Relaxed structures from a DFT study of F on O's site in amorphous In-Ga-Zn oxide (In:Ga:Zn = 2:1:1)

They can include metastable forms and reference structures, such as a clean host or a free molecule. Learned potentials proposed many of the starting structures, and made any amorphous part.

A periodic cell (FGa18In36O98Zn18, charge +1), relaxed in r2SCAN:
171
Lattice="13.1901 0 0 0 13.1901 0 0 0 13.1901" pbc="T T T"
O 12.966 12.882 0.026
O 1.947 1.281 0.091
In 7.276 2.001 0.169
O 6.486 3.911 0.166
O 4.354 6.348 0.219
O 11.13 1.841 0.315
F 2.719 4.214 0.261
O 1.271 10.319 0.323
O 9.963 11.465 0.419
Ga 9.403 4.913 0.542
In 5.657 11.581 0.606
O 11.217 4.989 0.68
In 9.786 9.501 0.684
Zn 4.793 4.507 0.871
Zn 7.161 7.327 0.984
O 4.304 2.411 1.087
O 11.803 8.833 1.098
O 4.208 10.107 1.122
Ga 2.07 2.737 1.24
O 8.803 3.224 1.208
O 0.276 3.303 1.162
O 2.045 7.01 1.462
In 3.908 8.09 1.556
Zn 12.503 1.644 1.673
In 0.562 11.84 1.669
O 8.281 5.817 1.828
Zn 9.943 1.844 1.946
O 8.484 8.533 1.967
O 4.424 12.899 1.978
O 7.021 1.21 2.117
O 7.104 11.388 2.13
Ga 5.159 1.355 2.353
O 5.843 7.885 2.475
In 12.04 4.623 2.567
O 9.723 0.112 2.73
In 7.458 4.011 2.677
O 5.486 4.655 2.823
Zn 6.92 9.57 2.821
Ga 7.95 12.867 2.839
O 13.146 0.358 2.908
O 12.272 10.931 2.91
O 2.367 2.587 3.011
Ga 12.041 9.117 2.952
O 2.006 11.302 2.997
O 11.299 2.74 3.053
In 9.11 7.023 3.43
Ga 3.585 12.09 3.411
In 1.694 6.746 3.514
O 3.123 8.308 3.505
O 0.524 5.004 3.709
O 10.804 5.876 3.72
O 13.189 7.995 3.814
In 11.399 12.621 3.92
Zn 1.313 1.311 4.025
O 5.121 1.985 4.038
In 5.321 6.518 3.993
O 10.506 8.608 4.007
In 3.809 3.634 4.102
O 4.707 10.838 4.2
O 8.319 3.029 4.258
O 3.417 5.643 4.332
O 2.7 0.012 4.704
Zn 10.246 2.772 4.732
O 7.408 9.813 4.686
O 7.542 13.025 4.655
O 7.414 6.63 4.768
Ga 3.72 9.367 4.844
Zn 1.273 11.61 4.781
Zn 9.336 9.749 5.076
In 11.857 7.101 5.207
In 6.791 1.973 5.279
O 10.308 11.352 5.287
O 10.685 0.931 5.415
O 4.808 7.943 5.549
In 6.234 11.474 5.549
O 0.627 2.127 5.608
In 0.303 4.145 5.62
O 12.906 12.282 5.63
O 2.333 10.236 5.694
O 3.185 2.967 6.017
O 11.45 3.72 5.955
O 5.947 3.915 6.034
In 6.918 8.427 6.232
In 9.166 12.942 6.239
O 5.254 0.067 6.296
O 0.263 6.113 6.307
Zn 12.393 1.095 6.38
Zn 7.357 5.301 6.414
In 3.319 0.884 6.55
O 10.389 6.487 6.586
O 12.117 8.724 6.789
In 11.889 10.824 6.772
O 8.856 9.087 6.931
O 7.798 1.348 7.005
O 5.553 9.996 6.986
Ga 4.461 3.72 7.127
O 8.745 4.176 7.101
Ga 10.496 4.748 7.121
O 7.656 11.799 7.226
O 6.5 6.796 7.489
In 4.261 7.205 7.461
Zn 0.51 7.586 7.529
In 2.149 10.499 7.681
Zn 10.238 7.933 7.784
O 2.359 8.239 7.779
O 10.437 11.956 7.919
O 3.944 5.221 8.034
O 2.492 12.713 7.978
In 6.336 0.099 8.053
O 4.611 2.134 8.108
O 12.677 1.098 8.271
O 0.16 10.908 8.394
In 8.264 2.694 8.532
In 8.752 10.475 8.566
O 11.232 4.458 8.813
Zn 0.61 12.903 8.844
O 9.991 1.645 8.961
In 5.33 10.063 9.056
Zn 7.088 7.261 9.326
O 4.63 8.128 9.306
O 10.554 9.288 9.29
O 9.042 6.98 9.448
Ga 10.146 13.071 9.372
In 11.894 2.559 9.486
O 0.37 7.887 9.54
O 3.116 10.396 9.52
O 7.258 9.32 9.622
O 5.452 12.101 9.579
O 6.745 1.371 9.712
Zn 12.506 9.661 9.686
Ga 5.029 2.173 9.905
O 8.056 4.141 9.901
Zn 4.269 5.267 9.938
O 8.673 12.106 9.919
In 2.561 8.302 10.022
In 3.3 12.418 10.138
In 9.859 5.14 10.335
Ga 9.985 8.096 10.628
O 5.93 6.358 10.667
O 1.264 12.771 10.653
O 3.787 1.166 10.75
O 5.093 3.747 10.755
O 11.105 0.187 10.945
O 3.13 6.444 10.946
O 11.19 6.747 11.025
Ga 12.987 6.769 10.953
In 7.137 12.841 11.117
O 13.181 2.253 11.207
O 10.724 3.317 11.246
In 6.877 4.708 11.475
Zn 7.334 9.375 11.637
O 12.19 10.034 11.592
O 0.465 5.218 11.685
Ga 0.714 0.739 11.945
Ga 10.272 1.619 11.92
Ga 4.841 7.373 11.856
O 3.491 8.819 11.926
O 8.532 1.137 12.005
O 9.15 8.799 12.046
O 8.741 5.491 12.167
O 0.757 7.808 12.161
O 6.78 11.1 12.16
In 11.412 11.836 12.303
O 3.677 11.948 12.289
In 12.421 3.745 12.549
O 6.289 8.173 12.728
O 5.963 0.445 12.774
In 3.913 0.865 12.798
In 2.081 6.187 12.775
Ga 3.027 10.335 12.895
Ga 13.11 9.175 12.978

A periodic cell (FGa18In36O98Zn18, charge +1), relaxed in HSE06:
171
Lattice="13.1901 0 0 0 13.1901 0 0 0 13.1901" pbc="T T T"
O 13.001 12.874 0.027
O 1.968 1.312 0.066
O 6.471 3.904 0.079
In 7.251 2.012 0.173
O 4.35 6.365 0.223
O 11.094 1.791 0.331
F 2.723 4.235 0.309
O 1.278 10.321 0.341
O 9.991 11.437 0.426
Ga 9.375 4.895 0.535
In 5.66 11.584 0.614
O 11.191 4.96 0.682
In 9.8 9.484 0.671
Zn 4.824 4.51 0.867
Zn 7.153 7.333 0.986
O 4.344 2.396 1.078
O 11.805 8.842 1.108
O 4.222 10.092 1.097
Ga 2.046 2.745 1.23
O 8.76 3.227 1.231
O 0.257 3.294 1.152
O 2.056 7.023 1.455
In 3.904 8.096 1.569
Zn 12.475 1.656 1.694
In 0.563 11.842 1.685
O 8.285 5.813 1.835
Zn 9.913 1.833 1.95
O 8.497 8.527 1.956
O 4.443 12.89 2.001
O 7.036 1.178 2.101
O 7.102 11.38 2.13
Ga 5.184 1.347 2.348
O 5.834 7.884 2.477
In 12.005 4.636 2.568
In 7.487 4.031 2.734
O 9.727 0.098 2.756
O 5.524 4.656 2.816
Zn 6.942 9.564 2.821
Ga 7.955 12.852 2.842
O 13.14 0.361 2.915
O 12.285 10.93 2.922
O 2.379 2.584 2.988
O 11.269 2.759 3.044
Ga 12.04 9.119 2.959
O 2.011 11.337 3.005
In 9.111 7.032 3.421
Ga 3.592 12.106 3.432
In 1.686 6.746 3.489
O 3.107 8.312 3.508
O 0.496 5.021 3.689
O 10.798 5.9 3.721
O 13.181 7.987 3.812
In 11.408 12.612 3.931
Zn 1.327 1.323 4.034
O 5.154 2.002 4.022
In 5.325 6.516 3.983
O 10.501 8.61 4.007
In 3.814 3.621 4.08
O 4.697 10.845 4.225
O 8.312 3.007 4.28
O 3.429 5.631 4.263
O 2.715 0.025 4.728
Zn 10.249 2.753 4.744
O 7.412 9.802 4.689
O 7.543 13.007 4.657
O 7.412 6.625 4.751
Ga 3.712 9.366 4.845
Zn 1.288 11.616 4.798
Zn 9.343 9.749 5.096
In 11.855 7.114 5.212
In 6.785 1.959 5.3
O 10.322 11.349 5.301
O 10.693 0.915 5.425
O 4.797 7.934 5.541
In 6.241 11.467 5.547
O 0.6 2.171 5.58
In 0.265 4.17 5.596
O 12.908 12.276 5.639
O 2.342 10.24 5.714
O 3.205 2.947 5.98
O 11.434 3.735 5.954
O 5.955 3.89 6.066
In 6.914 8.425 6.224
In 9.172 12.93 6.225
O 5.29 0.067 6.319
O 0.252 6.117 6.302
Zn 12.408 1.107 6.384
Zn 7.345 5.294 6.429
In 3.361 0.877 6.569
O 10.419 6.489 6.606
O 12.116 8.744 6.789
In 11.894 10.837 6.788
O 8.843 9.081 6.941
O 7.818 1.332 7.006
O 5.575 9.99 6.978
Ga 4.439 3.722 7.114
O 8.747 4.18 7.113
Ga 10.493 4.751 7.133
O 7.677 11.781 7.205
In 4.256 7.213 7.448
O 6.497 6.808 7.475
Zn 0.509 7.588 7.534
In 2.139 10.506 7.692
Zn 10.233 7.939 7.789
O 2.356 8.244 7.782
O 10.433 11.947 7.936
O 3.93 5.237 8.001
O 2.504 12.712 7.975
In 6.387 0.056 8.062
O 4.547 2.141 8.097
O 12.694 1.124 8.275
O 0.162 10.913 8.399
In 8.28 2.683 8.521
In 8.749 10.469 8.567
O 11.221 4.437 8.824
Zn 0.633 12.926 8.839
O 9.993 1.638 8.981
In 5.332 10.061 9.036
Zn 7.078 7.274 9.32
O 4.629 8.134 9.276
O 10.543 9.283 9.305
Ga 10.124 13.064 9.381
In 11.888 2.552 9.498
O 9.031 6.966 9.46
O 3.126 10.399 9.507
O 0.386 7.891 9.562
O 7.253 9.332 9.621
O 5.452 12.085 9.566
O 6.73 1.363 9.682
Zn 12.503 9.664 9.702
Ga 5.019 2.163 9.871
O 8.079 4.117 9.894
Zn 4.242 5.279 9.917
O 8.618 12.13 9.878
In 2.578 8.304 10.005
In 3.311 12.412 10.142
In 9.859 5.128 10.341
Ga 9.973 8.077 10.628
O 1.287 12.799 10.646
O 5.098 3.754 10.671
O 5.913 6.365 10.659
O 3.815 1.148 10.752
O 3.116 6.454 10.946
O 11.062 0.164 10.963
O 11.193 6.738 11.003
Ga 12.989 6.772 10.968
In 7.128 12.853 11.13
O 13.16 2.245 11.219
O 10.728 3.309 11.263
In 6.869 4.706 11.418
Zn 7.337 9.395 11.643
O 12.21 10.06 11.61
O 0.465 5.222 11.705
Ga 0.73 0.747 11.947
Ga 10.252 1.614 11.927
Ga 4.84 7.375 11.865
O 3.484 8.825 11.906
O 8.504 1.161 12.005
O 9.155 8.797 12.045
O 8.733 5.468 12.155
O 0.73 7.796 12.196
O 6.785 11.12 12.173
In 11.432 11.85 12.332
O 3.669 11.952 12.293
In 12.418 3.748 12.548
O 6.296 8.169 12.713
O 5.96 0.441 12.781
In 3.924 0.87 12.794
In 2.083 6.201 12.775
Ga 3.028 10.335 12.89
Ga 13.115 9.187 12.99

A periodic cell (FGa18In36O98Zn18, charge -1), relaxed in r2SCAN:
171
Lattice="13.1901 0 0 0 13.1901 0 0 0 13.1901" pbc="T T T"
O 1.972 1.602 0.072
O 13.06 12.996 0.074
In 7.117 2.061 0.21
O 11.001 1.754 0.343
O 4.411 6.38 0.293
O 1.27 10.349 0.333
O 10.088 11.482 0.447
Ga 9.279 4.899 0.526
In 5.645 11.624 0.604
Zn 4.79 4.429 0.703
O 11.093 4.982 0.7
In 9.813 9.524 0.679
Zn 7.114 7.318 0.996
O 4.737 2.405 1.063
Ga 1.966 3.277 1.14
O 11.83 8.818 1.089
O 4.194 10.157 1.146
O 0.067 3.298 1.205
O 8.692 3.233 1.273
O 2.02 7.034 1.375
In 3.867 8.118 1.522
Zn 12.481 1.538 1.579
In 0.57 11.825 1.704
O 8.225 5.833 1.846
O 8.499 8.539 1.947
Zn 9.863 1.829 1.978
O 4.436 12.9 2.019
O 7.088 1.105 2.125
O 7.113 11.35 2.116
Ga 5.25 1.301 2.428
O 5.818 7.917 2.485
In 11.946 4.564 2.579
O 9.748 0.065 2.767
O 2.42 2.586 2.822
In 7.465 4.062 2.814
O 5.497 4.664 2.842
Zn 6.909 9.555 2.811
O 13.135 0.342 2.915
Ga 12.046 9.097 2.947
O 12.277 10.911 2.929
Ga 7.985 12.799 2.854
O 2.005 11.282 3.035
O 11.213 2.695 3.091
In 1.672 6.711 3.408
In 9.093 7.041 3.423
Ga 3.587 12.074 3.421
O 3.099 8.301 3.489
O 0.471 4.988 3.685
O 10.757 5.858 3.746
O 13.182 7.964 3.804
Zn 1.357 1.377 3.891
In 11.416 12.615 3.944
In 3.778 3.639 3.991
In 5.275 6.532 3.968
O 10.508 8.597 4.011
O 5.131 1.995 4.076
O 4.695 10.812 4.212
O 8.303 2.984 4.324
O 3.377 5.646 4.281
O 2.703 0.042 4.677
O 7.409 9.774 4.686
O 7.552 12.966 4.666
Zn 10.238 2.75 4.79
O 7.393 6.608 4.77
Ga 3.68 9.348 4.842
Zn 1.292 11.655 4.82
Zn 9.336 9.725 5.099
In 11.86 7.074 5.207
In 6.76 1.951 5.346
O 10.322 11.322 5.305
O 10.695 0.91 5.454
O 0.644 2.111 5.519
In 6.231 11.439 5.541
In 0.345 4.136 5.607
O 4.773 7.93 5.564
O 2.335 10.257 5.716
O 12.907 12.281 5.658
O 3.163 3.025 5.933
O 11.491 3.696 5.982
O 5.974 3.866 6.173
In 6.891 8.402 6.238
In 9.172 12.913 6.237
O 5.263 0.046 6.29
O 0.256 6.096 6.321
Zn 12.429 1.112 6.367
In 3.31 0.906 6.526
Zn 7.351 5.285 6.462
O 10.414 6.472 6.615
O 12.11 8.719 6.79
In 11.893 10.819 6.799
O 8.843 9.056 6.944
O 7.816 1.296 7.018
O 5.554 9.988 7.009
Ga 4.391 3.744 7.135
O 8.781 4.146 7.054
Ga 10.527 4.73 7.139
O 7.668 11.744 7.206
O 6.485 6.787 7.511
In 4.205 7.198 7.486
Zn 0.504 7.571 7.543
In 2.141 10.496 7.714
Zn 10.246 7.928 7.799
O 2.324 8.268 7.8
O 10.428 11.946 7.939
In 6.356 0.012 8.046
O 4.438 2.079 8.028
O 3.803 5.237 8.025
O 2.484 12.713 7.971
O 12.717 1.144 8.258
O 0.15 10.929 8.422
In 8.246 2.691 8.51
In 8.742 10.454 8.578
O 11.282 4.466 8.829
Zn 0.629 12.934 8.845
O 9.987 1.638 8.944
In 5.284 10.05 9.083
Zn 7.088 7.287 9.336
O 4.564 8.139 9.307
O 10.561 9.314 9.297
Ga 10.107 13.069 9.379
In 11.874 2.547 9.506
O 9.063 7.016 9.458
O 0.349 7.888 9.54
O 6.725 1.341 9.638
O 7.234 9.329 9.633
O 3.072 10.425 9.572
O 5.42 12.087 9.591
Zn 12.518 9.662 9.713
Ga 5.008 2.156 9.786
O 8.223 4.169 9.84
O 8.602 12.132 9.88
O 5.429 3.853 10.046
Zn 4.158 5.25 10.007
In 2.512 8.317 10.126
In 3.296 12.457 10.182
In 9.945 5.188 10.358
Ga 10.005 8.123 10.644
O 5.92 6.434 10.68
O 1.267 12.876 10.672
O 3.821 1.224 10.76
O 11.032 0.195 10.965
O 3.119 6.476 11.028
Ga 13.053 6.789 11.015
O 11.237 6.803 11.054
In 7.105 12.875 11.13
O 13.127 2.295 11.226
O 10.677 3.307 11.267
In 6.92 4.745 11.291
O 12.24 10.075 11.613
O 0.432 5.191 11.694
Zn 7.318 9.387 11.653
Ga 10.168 1.621 11.935
Ga 4.824 7.383 11.9
O 3.573 8.917 11.921
Ga 0.81 0.88 11.978
O 8.412 1.223 12.006
O 9.163 8.868 12.033
F 3.677 4.057 12.146
O 8.754 5.554 12.131
O 0.872 7.846 12.125
O 6.788 11.12 12.17
In 11.532 11.902 12.331
O 3.609 12.05 12.338
In 12.329 3.785 12.562
O 5.915 0.422 12.756
In 3.896 1.036 12.839
O 6.282 8.212 12.756
In 2.229 5.718 12.89
Ga 3.032 10.393 12.903
Ga 13.161 9.143 12.975
O 6.531 4.016 13.142

A periodic cell (FGa18In36O98Zn18, charge -1), relaxed in HSE06:
171
Lattice="13.1901 0 0 0 13.1901 0 0 0 13.1901" pbc="T T T"
O 1.991 1.607 0.054
O 13.086 12.975 0.07
In 7.122 2.052 0.199
O 4.412 6.388 0.297
O 10.955 1.632 0.368
O 1.276 10.354 0.352
Ga 9.27 4.888 0.52
O 10.079 11.445 0.465
In 5.643 11.622 0.607
Zn 4.798 4.42 0.668
O 11.085 4.959 0.689
In 9.819 9.494 0.668
Zn 7.099 7.32 0.999
O 4.745 2.393 1.06
Ga 1.956 3.287 1.121
O 11.822 8.831 1.103
O 4.205 10.136 1.119
O 0.051 3.292 1.184
O 8.674 3.233 1.273
O 2.041 7.036 1.38
In 3.864 8.118 1.537
Zn 12.45 1.555 1.599
In 0.575 11.834 1.717
O 8.231 5.824 1.849
O 8.503 8.527 1.942
Zn 9.833 1.808 1.985
O 4.459 12.894 2.042
O 7.11 1.088 2.104
O 7.101 11.344 2.118
Ga 5.28 1.295 2.416
O 5.807 7.913 2.492
In 11.927 4.575 2.565
O 9.745 0.046 2.805
O 2.411 2.616 2.812
In 7.473 4.065 2.818
Zn 6.924 9.548 2.815
O 13.129 0.348 2.921
O 5.521 4.665 2.855
O 12.294 10.914 2.94
Ga 7.984 12.781 2.857
Ga 12.042 9.104 2.957
O 2.013 11.319 3.04
O 11.19 2.715 3.07
In 1.667 6.717 3.393
In 9.091 7.041 3.415
Ga 3.594 12.095 3.441
O 3.085 8.311 3.496
O 0.438 5.018 3.672
O 10.757 5.88 3.734
O 13.174 7.964 3.806
Zn 1.363 1.4 3.898
In 3.789 3.631 3.976
In 5.276 6.528 3.964
O 10.499 8.599 4.01
In 11.425 12.606 3.954
O 5.168 2.007 4.055
O 3.384 5.639 4.237
O 4.683 10.826 4.24
O 8.293 2.989 4.327
O 2.71 0.059 4.695
O 7.411 9.773 4.691
O 7.549 12.953 4.666
Zn 10.239 2.737 4.783
O 7.392 6.619 4.76
Ga 3.673 9.352 4.845
Zn 1.304 11.662 4.831
Zn 9.341 9.729 5.115
In 11.855 7.086 5.206
O 10.333 11.323 5.319
In 6.762 1.965 5.358
O 10.701 0.902 5.458
O 0.615 2.164 5.497
In 6.238 11.44 5.542
In 0.289 4.167 5.583
O 4.761 7.925 5.562
O 2.34 10.262 5.736
O 12.908 12.278 5.665
O 3.2 2.995 5.904
O 11.459 3.715 5.978
O 5.976 3.855 6.194
In 6.886 8.404 6.228
In 9.175 12.909 6.221
O 5.288 0.046 6.313
O 0.238 6.104 6.32
Zn 12.441 1.125 6.369
In 3.345 0.896 6.536
Zn 7.335 5.286 6.474
O 10.439 6.474 6.628
O 12.107 8.741 6.789
In 11.895 10.834 6.814
O 7.831 1.296 7.01
O 8.829 9.055 6.952
O 5.579 9.988 7
Ga 4.38 3.74 7.131
O 8.769 4.163 7.092
Ga 10.514 4.735 7.154
O 7.688 11.742 7.193
O 6.479 6.802 7.498
In 4.2 7.197 7.475
Zn 0.498 7.586 7.547
In 2.129 10.505 7.724
Zn 10.238 7.935 7.799
O 2.325 8.271 7.804
O 4.4 2.091 8.035
O 3.797 5.245 8.005
O 10.424 11.937 7.953
O 2.494 12.713 7.962
In 6.395 13.18 8.05
O 12.733 1.167 8.261
O 0.151 10.936 8.428
In 8.264 2.677 8.511
In 8.738 10.452 8.577
O 11.263 4.439 8.841
Zn 0.656 12.96 8.843
O 9.993 1.626 8.963
In 5.289 10.05 9.06
Zn 7.067 7.298 9.333
O 4.572 8.143 9.279
O 10.546 9.303 9.31
Ga 10.092 13.056 9.39
In 11.871 2.536 9.519
O 9.044 6.992 9.466
O 6.724 1.332 9.617
O 0.37 7.912 9.564
O 7.229 9.339 9.631
O 3.092 10.431 9.551
O 5.429 12.075 9.575
Zn 12.507 9.68 9.739
Ga 5.018 2.16 9.768
O 8.249 4.104 9.886
O 8.57 12.139 9.858
O 5.443 3.858 9.999
Zn 4.148 5.243 10.003
In 2.536 8.313 10.102
In 3.318 12.451 10.186
In 9.94 5.17 10.369
Ga 9.984 8.099 10.639
O 5.909 6.429 10.681
O 1.306 12.905 10.662
O 3.868 1.206 10.759
O 11.005 0.171 10.979
O 3.114 6.484 11.031
O 11.235 6.791 11.021
Ga 13.052 6.806 11.026
In 7.099 12.876 11.134
O 13.113 2.28 11.235
O 10.694 3.299 11.301
In 6.915 4.742 11.266
O 12.239 10.119 11.636
O 0.44 5.202 11.675
Zn 7.318 9.4 11.659
Ga 10.163 1.615 11.943
Ga 4.814 7.38 11.904
O 3.558 8.922 11.895
Ga 0.82 0.875 11.983
O 8.402 1.223 11.993
O 9.162 8.853 12.032
F 3.716 4.059 12.098
O 8.747 5.541 12.128
O 0.827 7.841 12.171
O 6.787 11.134 12.179
O 3.611 12.046 12.339
In 11.512 11.928 12.379
In 12.358 3.807 12.544
O 6.281 8.204 12.741
O 5.915 0.417 12.763
In 3.907 1.041 12.829
In 2.234 5.712 12.902
Ga 3.029 10.388 12.897
Ga 13.152 9.17 12.985
O 6.529 3.988 13.097
